Relaxed structures from a DFT study of gaseous C(OH)2; name: dihydroxocarbon

They can include metastable forms and fragments. An ion may have rearranged or come apart. Learned potentials proposed many of the starting structures.

The neutral form of C(OH)2 (1 C, 2 H and 2 O atoms, singlet), relaxed in ωB97X-D3(BJ):
5
pbc="F F F"
C 0.058 0.41 0.039
O 0.267 -0.331 -1.035
H 0.585 0.264 -1.722
O -0.375 -0.432 0.962
H -0.534 0.089 1.756

The cation of C(OH)2 (1 C, 2 H and 2 O atoms, charge +1, doublet), relaxed in ωB97X-D3(BJ):
5
pbc="F F F"
C -0.028 0.241 0.002
O 0.337 -0.304 -1.06
H 0.483 0.302 -1.816
O -0.255 -0.391 1.055
H -0.537 0.152 1.82

The anion of C(OH)2 (1 C, 2 H and 2 O atoms, charge -1, doublet), relaxed in ωB97X-D3(BJ):
5
pbc="F F F"
C 0.154 1.182 -0.651
O 0.424 2.145 -1.364
H -0.629 -1.903 1.569
O 0.441 -0.016 -0.608
H -0.39 -1.408 1.055
